Relaxed point defects in Bi2O3 (P21/c)

Each is one defect in a periodic cell, named by the atoms that it adds and removes. Nearby atoms may have rearranged, and its site needn't be the most stable one. Unless it was free, the lattice is the bulk crystal's, which may come from another functional.

O in place of one Bi atom (Bi23O37, charge +2, atomic moments summing to 0.9 μB), loosely relaxed in r2SCAN+rVV10:
60
Lattice="-5.8606 8.0739 0.0008 2.8854 8.0739 -6.8718 -2.9752 -8.0739 -6.871" pbc="T T T"
Bi -3.475 5.489 -12.824
O -2.002 1.63 -12.366
Bi -1.137 -0.389 -12.026
Bi -0.523 3.594 -11.816
O -5.455 5.679 -11.765
O -3.958 8.924 -11.619
Bi -3.981 1.59 -11.208
O -2.504 4.371 -11.14
O -3.406 7.862 -10.939
O -3.059 -0.201 -10.425
O -0.257 0.117 -10.105
O -0.522 3.575 -9.359
O -6.337 3.69 -9.382
Bi -5.15 6.454 -9.353
Bi 0.865 6.518 -9.279
O -3.537 2.4 -8.951
Bi -2.435 4.359 -8.86
Bi -2.453 -3.716 -8.718
O -3.321 10.435 -8.666
Bi -2.084 0.397 -8.401
O -1.062 6.374 -8.26
Bi -2.171 8.48 -8.299
O -1.16 -1.676 -8.229
Bi 0.58 2.388 -7.824
O -4.092 7.702 -7.838
O -3.981 -0.398 -7.673
Bi -5.388 2.6 -7.683
O 1.947 7.654 -7.654
O -4.441 -3.89 -6.912
O 1.178 4.266 -6.917
O -4.53 4.436 -6.939
O -1.328 11.816 -6.867
O -7.33 3.845 -6.741
O -1.748 3.716 -6.425
O -2.031 8.558 -6.108
O -1.717 0.133 -5.955
Bi -0.571 5.458 -5.962
Bi -6.546 5.693 -5.936
O -7.708 0.433 -5.756
O -4.031 1.961 -5.591
O -4.875 9.756 -5.424
Bi -3.714 -0.259 -5.304
Bi -3.935 7.776 -5.291
Bi -3.576 3.889 -5.052
Bi -3.547 11.784 -4.968
O -2.627 -2.37 -4.811
O -2.541 5.704 -4.751
Bi -0.998 1.528 -4.344
O -5.426 4.546 -4.296
O 0.472 4.518 -4.24
O -5.825 7.872 -3.517
O -2.846 8.363 -3.393
O -2.758 0.246 -3.295
O -3.322 3.569 -2.82
Bi -1.971 6.577 -2.491
O -0.411 2.307 -2.015
Bi -5.213 4.354 -1.974
Bi -4.966 8.403 -1.608
O -3.918 6.393 -1.472
Bi -2.359 2.437 -0.885

O in place of one Bi atom (Bi23O37, charge -2, atomic moments summing to 0.8 μB), loosely relaxed in r2SCAN+rVV10:
60
Lattice="-5.8606 8.0739 0.0008 2.8854 8.0739 -6.8718 -2.9752 -8.0739 -6.871" pbc="T T T"
Bi -3.395 5.447 -12.716
O -2.023 1.585 -12.214
Bi -1.142 -0.385 -11.924
Bi -0.475 3.529 -11.798
O -5.345 5.717 -11.665
Bi -3.985 1.591 -11.143
O -2.483 4.241 -11.139
O -3.047 -0.232 -10.384
O -3.008 7.333 -10.25
O -0.126 0.164 -10.108
O -6.434 3.563 -9.437
O -0.471 3.667 -9.402
Bi -4.894 6.54 -9.419
O -3.428 2.401 -8.818
Bi -2.413 4.384 -8.767
O -3.398 10.502 -8.806
Bi -2.427 -3.701 -8.724
Bi -2.202 8.464 -8.609
Bi -2.065 0.302 -8.311
O -1.236 -1.729 -8.203
O -1.012 6.449 -8.208
Bi 0.544 2.507 -7.813
O -4.028 -0.4 -7.698
O 1.902 7.607 -7.723
O -4.059 7.77 -7.705
Bi -5.363 2.487 -7.595
O -4.43 -3.947 -6.875
O 1.32 4.32 -6.943
O -4.528 4.358 -6.9
O -7.283 3.793 -6.743
O -1.456 3.822 -6.75
O -1.355 11.817 -6.715
O -1.852 0.163 -5.959
O -8.169 0.854 -6.032
Bi -0.534 5.619 -6.026
O -1.959 8.633 -6.019
Bi -6.489 5.633 -5.927
O -6.878 0.621 -5.803
O -4.347 1.819 -5.634
Bi -3.803 7.775 -5.385
O -4.881 9.822 -5.358
Bi -3.915 -0.256 -5.309
O -2.583 -2.466 -4.852
Bi -3.521 3.805 -4.942
O -2.453 5.897 -4.888
Bi -3.562 11.783 -4.906
Bi -1.029 1.532 -4.385
O 0.455 4.575 -4.254
O -5.396 4.587 -4.2
O -0.114 -0.231 -3.547
O -2.87 0.279 -3.332
O -2.843 8.377 -3.318
Bi -2.031 -1.526 -2.484
O -3.361 3.624 -2.477
Bi -2.016 6.57 -2.513
O -0.539 2.305 -2.1
Bi -5.275 4.405 -1.855
Bi -5.032 8.445 -1.67
O -3.94 6.45 -1.433
Bi -2.444 2.433 -0.867

O in place of one Bi atom (Bi23O37, charge -4, atomic moments summing to 0.9 μB), loosely relaxed in r2SCAN+rVV10:
60
Lattice="-5.8606 8.0739 0.0008 2.8854 8.0739 -6.8718 -2.9752 -8.0739 -6.871" pbc="T T T"
Bi -3.421 5.406 -12.714
O -2.218 1.652 -12.409
Bi -0.963 -0.191 -12.157
O -5.482 5.808 -11.965
Bi -0.187 3.315 -11.925
Bi -3.996 1.638 -11.164
O -3.192 4.102 -11.05
O -3.052 -0.16 -10.325
O -2.946 7.266 -10.299
O 0.009 0.271 -10.1
O -4.557 11.692 -10.132
O -1.174 2.78 -9.582
Bi -4.914 6.538 -9.509
O -6.401 3.5 -9.341
Bi -2.419 -3.72 -8.851
Bi -2.559 4.172 -8.892
O -2.759 10.213 -8.803
O -3.701 2.277 -8.688
Bi -5.02 10.392 -8.558
Bi -2.037 8.15 -8.512
Bi -2.113 0.402 -8.4
O -0.836 5.935 -8.442
O -1.213 -1.706 -8.261
O -4.037 7.587 -7.758
O -4.025 -0.431 -7.664
O 1.865 7.531 -7.697
Bi -5.512 2.49 -7.517
O 1.312 4.116 -7.086
O -4.618 4.371 -6.957
O -4.44 -3.928 -6.943
O -1.339 11.816 -6.843
O -7.375 3.898 -6.671
O -1.616 3.736 -6.627
Bi -0.41 5.445 -6.184
O -8.278 1.193 -6.026
Bi -6.573 5.828 -6.042
O -2.041 8.635 -5.995
O -1.802 0.137 -5.916
O -4.238 1.909 -5.522
Bi -3.885 -0.264 -5.252
Bi -3.839 7.755 -5.292
O -4.835 9.763 -5.3
Bi -3.536 11.719 -5.187
Bi -3.44 3.94 -5.093
O -2.325 5.844 -4.966
O -2.644 -2.339 -4.883
Bi -0.959 1.551 -4.39
O 0.508 4.442 -4.344
O -5.138 4.969 -4.298
O -5.944 7.885 -3.507
O -2.877 0.169 -3.293
O -2.943 8.287 -3.287
Bi -1.879 -1.684 -2.661
O -3.169 3.767 -2.693
Bi -2.03 6.558 -2.437
O -0.452 2.298 -2.09
Bi -5.203 4.317 -2.084
Bi -5.06 8.448 -1.496
O -3.933 6.399 -1.342
Bi -2.477 2.492 -0.902

Bi in place of one O atom (Bi25O35, charge +1), loosely relaxed in r2SCAN+rVV10:
60
Lattice="-5.8606 8.0739 0.0008 2.8854 8.0739 -6.8718 -2.9752 -8.0739 -6.871" pbc="T T T"
Bi -3.41 5.449 -12.736
O -2.249 1.653 -12.396
Bi -1.365 -0.331 -12.302
Bi -4.462 8.554 -12.141
Bi -0.598 3.507 -11.868
O -5.422 5.718 -11.769
Bi -4.088 1.618 -11.193
O -2.6 4.193 -11.153
O -3.173 -0.184 -10.415
O -3.137 7.601 -10.292
O -5.896 8.153 -10.297
O -6.407 3.63 -9.486
O -0.486 3.648 -9.459
Bi -4.994 6.431 -9.403
O -3.447 2.368 -8.908
Bi -2.439 4.357 -8.871
Bi -2.476 -3.708 -8.795
O -3.417 10.602 -8.599
Bi -2.054 0.282 -8.475
O -1.152 -1.743 -8.308
O -1.071 6.373 -8.288
Bi -2.182 8.288 -8.295
O -3.918 -0.514 -7.763
Bi -5.363 2.501 -7.792
Bi 0.453 2.542 -7.773
O 1.806 7.604 -7.77
O -4.107 7.604 -7.663
O -4.483 -3.91 -6.967
O -4.529 4.352 -7.012
O 1.224 4.39 -6.956
O -7.327 3.723 -6.83
O -1.54 3.769 -6.755
O -1.44 11.856 -6.78
O -1.765 0.092 -6.05
Bi -6.51 5.54 -6.024
Bi -0.55 5.6 -6.032
O -2.073 8.524 -5.977
O -4.317 1.727 -5.8
Bi -3.784 -0.435 -5.482
O -4.947 9.805 -5.402
Bi -3.983 7.771 -5.326
Bi -3.333 3.891 -5.18
Bi -3.595 11.829 -4.952
O -2.605 -2.509 -4.909
O -2.541 5.894 -4.903
Bi -1.092 1.49 -4.431
O -5.522 4.309 -4.343
O 0.389 4.565 -4.287
Bi -5.56 2.133 -3.857
O -0.117 -0.248 -3.524
O -2.881 0.219 -3.433
O -3.03 8.383 -3.256
Bi -2.078 -1.58 -2.583
Bi -2.056 6.581 -2.562
O -3.429 3.823 -2.546
O -0.539 2.32 -2.171
Bi -5.273 4.61 -1.702
Bi -5.08 8.464 -1.689
O -3.963 6.498 -1.351
Bi -2.514 2.521 -1.023

Bi in place of one O atom (Bi25O35, charge +3), loosely relaxed in r2SCAN+rVV10:
60
Lattice="-5.8606 8.0739 0.0008 2.8854 8.0739 -6.8718 -2.9752 -8.0739 -6.871" pbc="T T T"
Bi -3.592 5.514 -12.753
Bi -1.113 -0.378 -12.516
O -2.117 1.571 -12.445
O -5.083 8.567 -12.279
Bi -0.708 3.649 -11.877
O -5.554 5.482 -11.62
Bi -3.975 1.488 -11.231
O -2.613 4.377 -11.126
O -3.021 8.257 -10.461
O -3.117 -0.29 -10.392
Bi -5.114 8.255 -9.893
O -6.449 3.589 -9.452
O -0.36 3.858 -9.453
Bi -5.198 5.477 -9.371
O -3.328 10.63 -8.964
Bi -2.567 -3.792 -8.737
O -3.253 2.32 -8.712
Bi -2.293 4.442 -8.714
Bi -2.058 8.481 -8.398
O -1.101 -1.897 -8.257
Bi -2.195 0.308 -8.324
O -1.071 6.458 -8.313
O -3.997 7.702 -7.896
Bi 0.52 2.655 -7.831
O 1.931 7.647 -7.77
O -4.102 -0.333 -7.716
Bi -5.245 2.383 -7.735
O -4.561 4.309 -6.983
O -4.556 -3.781 -6.94
O 1.398 4.406 -6.932
O -1.458 11.859 -6.827
O -7.326 3.689 -6.713
O -1.379 3.796 -6.747
O -1.985 0.255 -6.043
Bi -6.507 5.571 -6.017
O -2.029 8.577 -6.019
Bi -0.519 5.569 -5.88
O -4.669 1.758 -5.584
O -4.991 9.686 -5.521
Bi -3.917 7.731 -5.427
Bi -3.929 -0.384 -5.3
Bi -3.395 3.807 -4.998
Bi -3.632 11.599 -5.04
O -2.613 -2.407 -4.88
O -2.507 5.806 -4.876
Bi -1.048 1.483 -4.401
Bi -6.466 2.273 -4.449
O 0.344 4.336 -4.286
O -5.427 4.367 -4.32
O -5.915 7.821 -3.538
O -2.89 0.231 -3.393
O -2.997 8.318 -3.375
Bi -2.068 -1.594 -2.581
O -3.33 3.837 -2.607
Bi -2.041 6.558 -2.541
O -0.533 2.297 -2.08
Bi -5.252 4.562 -1.874
Bi -4.931 8.468 -1.715
O -3.931 6.503 -1.361
Bi -2.512 2.563 -0.978

Bi in place of one O atom (Bi25O35, charge +5), loosely relaxed in r2SCAN+rVV10:
60
Lattice="-5.8606 8.0739 0.0008 2.8854 8.0739 -6.8718 -2.9752 -8.0739 -6.871" pbc="T T T"
Bi -3.643 5.566 -12.778
Bi -0.889 -0.282 -12.451
O -2.043 1.622 -12.388
Bi -0.788 3.73 -11.812
O -5.542 5.649 -11.613
Bi -3.945 1.459 -11.27
O -2.661 4.507 -11.14
O -2.905 8.133 -10.451
O -3.151 -0.34 -10.411
O -6.396 3.612 -9.456
Bi -4.721 8.465 -9.509
O -0.447 3.865 -9.388
Bi -5.272 5.425 -9.199
Bi -2.59 -3.821 -8.77
O -3.165 2.388 -8.761
O -3.826 10.271 -8.834
Bi -2.326 4.591 -8.717
Bi -2.19 0.302 -8.38
Bi -1.817 8.412 -8.409
O -1.143 -1.845 -8.265
O -0.957 6.454 -8.235
Bi -5.144 2.247 -7.904
O -3.83 7.481 -7.889
O -4.15 -0.232 -7.758
O 1.894 7.633 -7.712
Bi 0.2 2.759 -7.584
O -4.66 4.323 -7.235
O -4.515 -3.756 -6.958
O 1.286 4.429 -6.885
O -1.445 11.833 -6.816
O -1.5 4.051 -6.683
O -7.292 3.643 -6.603
O -2.003 0.312 -6.063
O -7.759 0.611 -6.018
Bi -6.516 5.595 -5.958
O -1.943 8.458 -6.028
Bi -0.515 5.753 -5.766
O -4.719 1.785 -5.722
O -4.946 9.75 -5.422
Bi -3.916 -0.391 -5.308
Bi -3.882 7.754 -5.347
Bi -3.418 3.796 -5.003
Bi -3.621 11.692 -5.039
O -2.604 -2.364 -4.859
Bi -6.636 2.256 -4.926
O -2.526 5.808 -4.758
O -5.48 4.324 -4.398
Bi -1.063 1.451 -4.343
O 0.354 4.413 -4.22
O -5.986 7.765 -3.553
O -2.958 8.309 -3.373
O -2.894 0.168 -3.341
O -3.382 3.592 -2.67
Bi -1.962 -1.638 -2.558
Bi -2.049 6.537 -2.537
O -0.495 2.266 -2.078
Bi -5.238 4.378 -1.906
Bi -4.945 8.412 -1.668
O -4.12 6.306 -1.571
Bi -2.433 2.545 -0.891

Bi in place of one O atom (Bi25O35, charge -1), loosely relaxed in r2SCAN+rVV10:
60
Lattice="-5.8606 8.0739 0.0008 2.8854 8.0739 -6.8718 -2.9752 -8.0739 -6.871" pbc="T T T"
Bi -3.493 5.541 -12.907
O -2.163 1.536 -12.568
Bi -0.957 -0.462 -12.465
Bi -0.649 3.665 -11.868
O -5.419 5.708 -11.74
Bi -3.935 1.407 -11.232
O -2.522 4.451 -11.167
O -2.936 7.91 -10.486
O -3.249 -0.441 -10.384
Bi -0.313 0.938 -9.991
O -6.372 3.692 -9.474
O -0.388 3.932 -9.389
Bi -5.057 6.431 -9.313
O -3.407 10.471 -8.854
Bi -2.454 -3.688 -8.765
O -3.366 2.431 -8.823
Bi -2.385 4.499 -8.771
Bi -2.127 8.471 -8.42
O -1.133 -1.754 -8.16
O -1.023 6.48 -8.249
Bi -2.443 0.214 -8.101
Bi -5.339 2.558 -7.833
Bi 0.481 2.748 -7.674
O -3.872 7.47 -7.704
O -4.343 -0.763 -7.583
O -4.511 -3.859 -6.968
O -4.52 4.325 -6.969
O 1.412 4.59 -6.914
O -7.31 3.753 -6.789
O -1.426 3.884 -6.755
O -1.409 11.837 -6.846
O -7.739 0.367 -6.115
O -2.017 8.522 -6.008
O -1.823 0.106 -5.887
Bi -6.42 5.541 -5.938
Bi -0.582 5.699 -5.893
O -4.483 1.566 -5.682
O -4.88 9.765 -5.392
Bi -3.916 7.729 -5.348
Bi -3.878 -0.472 -5.145
Bi -3.458 3.68 -5.027
Bi -3.509 11.83 -4.97
O -2.615 5.748 -4.926
O -2.482 -2.483 -4.807
Bi -6.599 1.637 -4.58
Bi -0.986 1.452 -4.338
O -5.443 4.273 -4.335
O 0.435 4.511 -4.291
O -5.92 7.778 -3.531
O -2.835 0.238 -3.29
O -2.946 8.27 -3.34
O -3.35 3.709 -2.639
Bi -2.112 6.414 -2.569
Bi -1.973 -1.574 -2.45
O -0.441 2.364 -2.069
Bi -5.291 4.378 -1.974
Bi -4.872 8.465 -1.626
O -4.075 6.391 -1.459
O -0.988 -0.26 -0.96
Bi -2.427 2.451 -0.963

Bi in place of one O atom (Bi25O35, charge -3), loosely relaxed in r2SCAN+rVV10:
60
Lattice="-5.8606 8.0739 0.0008 2.8854 8.0739 -6.8718 -2.9752 -8.0739 -6.871" pbc="T T T"
Bi -3.351 5.415 -12.552
O -2.034 1.519 -12.309
Bi -0.986 -0.412 -12.167
Bi -0.428 3.477 -11.851
O -5.371 5.557 -11.598
Bi -3.955 1.591 -11.246
O -2.616 4.066 -11.087
O -3.137 -0.24 -10.4
O -3.056 6.939 -10.19
O -0.191 0.06 -10.081
O -6.506 3.565 -9.444
O -0.469 3.713 -9.404
Bi -5.063 6.384 -9.357
O -3.384 2.399 -8.942
Bi -2.412 4.463 -8.855
Bi -2.534 -3.721 -8.706
Bi -2.214 8.296 -8.656
Bi -2.083 0.324 -8.484
O -3.479 10.472 -8.379
O -1.391 -1.762 -8.211
O -0.992 6.421 -8.218
O 1.916 7.601 -7.873
O -4.066 -0.363 -7.771
Bi -5.255 2.565 -7.747
O -4.115 7.644 -7.735
Bi 0.358 2.592 -7.643
O -4.48 -3.963 -6.988
O -4.47 4.431 -6.965
O 1.247 4.413 -6.877
O -7.336 3.861 -6.727
O -1.487 3.891 -6.682
O -1.409 11.873 -6.689
O -1.88 0.044 -6.076
O -1.975 8.602 -6.113
Bi -7.127 0.517 -5.984
Bi -0.5 5.705 -5.997
Bi -6.579 5.757 -5.982
O -4.1 1.853 -5.852
Bi -3.961 -0.279 -5.469
Bi -3.83 7.79 -5.458
O -5.012 9.8 -5.373
Bi -3.423 3.889 -5.05
O -2.643 -2.444 -4.896
O -2.495 5.963 -4.891
Bi -3.619 11.745 -4.868
Bi -1.2 1.431 -4.474
O -5.429 4.514 -4.331
O 0.418 4.608 -4.235
Bi -6.369 2.428 -3.86
O -0.323 -0.415 -3.792
O -2.965 0.192 -3.387
O -2.848 8.397 -3.381
Bi -2.018 -1.607 -2.593
Bi -1.999 6.591 -2.602
O -3.438 3.668 -2.478
O -0.698 2.293 -2.236
Bi -5.041 8.497 -1.954
Bi -5.209 4.556 -1.654
O -4.016 6.46 -1.675
Bi -2.492 2.42 -0.939

Bi in place of one O atom (Bi25O35, charge +2, atomic moments summing to 0.7 μB), loosely relaxed in r2SCAN+rVV10:
60
Lattice="-5.8606 8.0739 0.0008 2.8854 8.0739 -6.8718 -2.9752 -8.0739 -6.871" pbc="T T T"
Bi -3.474 5.536 -12.688
O -2.166 1.595 -12.389
Bi -1.279 -0.412 -12.188
Bi -0.597 3.541 -11.895
Bi -4.438 8.825 -11.833
O -5.499 5.686 -11.719
Bi -4.039 1.589 -11.211
O -2.591 4.211 -11.198
O -3.127 -0.228 -10.45
O -3.267 7.505 -10.435
O -0.119 0.093 -10.193
O -6.429 3.624 -9.495
O -0.493 3.649 -9.501
Bi -5.061 6.364 -9.404
O -3.437 2.374 -8.96
Bi -2.436 4.377 -8.926
Bi -2.5 -3.733 -8.797
O -3.391 10.623 -8.628
Bi -2.03 0.296 -8.473
O -1.199 -1.758 -8.289
O -1.073 6.379 -8.271
Bi -2.26 8.241 -8.25
O -3.948 -0.472 -7.804
Bi -5.35 2.471 -7.827
Bi 0.458 2.541 -7.821
O -4.158 7.536 -7.665
O 1.837 7.554 -7.714
O -4.521 4.353 -7.091
O -4.541 -3.853 -6.964
O 1.248 4.366 -6.977
O -7.332 3.691 -6.845
O -1.51 3.815 -6.806
O -1.467 11.925 -6.741
O -1.765 0.119 -6.053
Bi -0.483 5.604 -6.064
Bi -6.504 5.491 -6.021
O -2.112 8.555 -6.043
O -4.312 1.725 -5.836
Bi -3.771 -0.431 -5.525
O -4.962 9.775 -5.434
Bi -3.27 3.931 -5.343
Bi -3.999 7.763 -5.293
O -2.489 5.912 -5.004
O -2.597 -2.495 -4.925
Bi -3.604 11.753 -4.936
Bi -1.086 1.513 -4.414
O -5.5 4.256 -4.37
O 0.353 4.481 -4.318
Bi -5.151 2.217 -3.714
O -0.119 -0.217 -3.49
O -2.903 0.266 -3.441
O -2.967 8.386 -3.299
Bi -2.086 -1.522 -2.593
Bi -2.047 6.582 -2.569
O -3.571 3.694 -2.536
O -0.586 2.302 -2.1
Bi -5.331 4.676 -1.626
Bi -5.102 8.465 -1.618
O -3.941 6.502 -1.354
Bi -2.539 2.516 -0.938

Bi in place of one O atom (Bi25O35, charge +4, atomic moments summing to 0.8 μB), loosely relaxed in r2SCAN+rVV10:
60
Lattice="-5.8606 8.0739 0.0008 2.8854 8.0739 -6.8718 -2.9752 -8.0739 -6.871" pbc="T T T"
Bi -3.616 5.53 -12.73
Bi -1.145 -0.329 -12.494
O -2.141 1.61 -12.467
O -5.128 8.631 -12.166
Bi -0.717 3.655 -11.914
O -5.551 5.531 -11.542
Bi -3.994 1.509 -11.241
O -2.615 4.397 -11.139
O -2.999 8.257 -10.454
O -3.111 -0.263 -10.411
Bi -5.028 8.139 -9.84
O -0.369 3.768 -9.474
O -6.437 3.516 -9.421
Bi -5.2 5.296 -9.257
O -3.368 10.595 -8.978
Bi -2.583 -3.791 -8.73
O -3.281 2.323 -8.714
Bi -2.244 4.442 -8.732
Bi -2.208 0.344 -8.355
Bi -2.006 8.465 -8.384
O -1.047 -1.872 -8.325
O -1.04 6.442 -8.321
O -3.932 7.64 -7.892
Bi 0.512 2.638 -7.8
O 1.931 7.672 -7.76
O -4.117 -0.294 -7.727
Bi -5.239 2.282 -7.709
O -4.617 4.286 -7.064
O -4.563 -3.753 -6.972
O 1.39 4.391 -6.945
O -1.363 3.795 -6.756
O -1.473 11.876 -6.822
O -7.365 3.708 -6.708
O -1.983 0.266 -6.059
Bi -6.528 5.58 -6.011
O -2.018 8.567 -6.023
Bi -0.518 5.575 -5.875
O -4.666 1.772 -5.549
O -4.971 9.712 -5.523
Bi -3.907 7.732 -5.421
Bi -3.908 -0.395 -5.295
Bi -3.402 3.825 -4.998
Bi -3.631 11.631 -5.047
O -2.613 -2.393 -4.865
O -2.504 5.819 -4.872
Bi -1.049 1.5 -4.416
Bi -6.468 2.295 -4.449
O -5.441 4.387 -4.361
O 0.355 4.351 -4.275
O -5.924 7.835 -3.551
O -2.875 0.236 -3.394
O -2.993 8.332 -3.377
Bi -2.029 -1.575 -2.582
O -3.358 3.814 -2.643
Bi -2.047 6.568 -2.54
O -0.537 2.317 -2.098
Bi -5.258 4.553 -1.867
Bi -4.937 8.472 -1.736
O -3.959 6.497 -1.402
Bi -2.509 2.579 -0.988

Bi in place of one O atom (Bi25O35, charge -2, atomic moments summing to 0.7 μB), loosely relaxed in r2SCAN+rVV10:
60
Lattice="-5.8606 8.0739 0.0008 2.8854 8.0739 -6.8718 -2.9752 -8.0739 -6.871" pbc="T T T"
Bi -3.386 5.413 -12.582
O -2.01 1.542 -12.29
Bi -1.031 -0.425 -12.119
Bi -0.478 3.476 -11.885
O -5.349 5.539 -11.565
Bi -3.954 1.599 -11.227
O -2.543 4.085 -11.12
O -3.125 -0.222 -10.393
O -3.055 7.013 -10.168
O -0.199 0.059 -10.078
O -6.496 3.557 -9.44
O -0.431 3.686 -9.419
Bi -5.028 6.415 -9.343
O -3.401 2.418 -8.924
Bi -2.378 4.433 -8.853
Bi -2.531 -3.713 -8.724
Bi -2.185 8.271 -8.564
Bi -2.087 0.333 -8.461
O -3.466 10.537 -8.478
O -1.373 -1.749 -8.189
O -0.987 6.403 -8.2
O -4.076 -0.324 -7.757
Bi -5.313 2.594 -7.745
Bi 0.409 2.575 -7.683
O -4.124 7.687 -7.703
O -4.46 4.447 -6.968
O -4.441 -4.02 -6.945
O 1.253 4.403 -6.869
O -7.298 3.845 -6.767
O -1.49 3.874 -6.715
O -1.398 11.859 -6.717
O -1.94 0.137 -6.081
O -1.992 8.612 -6.095
Bi -7.197 0.505 -6.029
Bi -6.573 5.727 -5.989
Bi -0.487 5.687 -5.996
O -4.358 1.877 -5.62
Bi -3.957 -0.327 -5.442
Bi -3.85 7.801 -5.425
O -5.01 9.801 -5.348
Bi -3.394 3.931 -5.063
O -2.669 -2.437 -4.958
O -2.489 5.973 -4.874
Bi -3.614 11.731 -4.875
Bi -1.2 1.455 -4.47
O -5.454 4.443 -4.312
O 0.428 4.59 -4.231
Bi -6.133 2.221 -3.983
O -0.352 -0.419 -3.821
O -2.98 0.194 -3.393
O -2.827 8.426 -3.38
Bi -2.016 -1.583 -2.591
Bi -1.994 6.617 -2.583
O -3.447 3.635 -2.499
O -0.697 2.317 -2.238
Bi -5.052 8.499 -2.009
Bi -5.227 4.535 -1.685
O -4.014 6.47 -1.696
O -0.988 -0.448 -1.031
Bi -2.494 2.393 -0.952
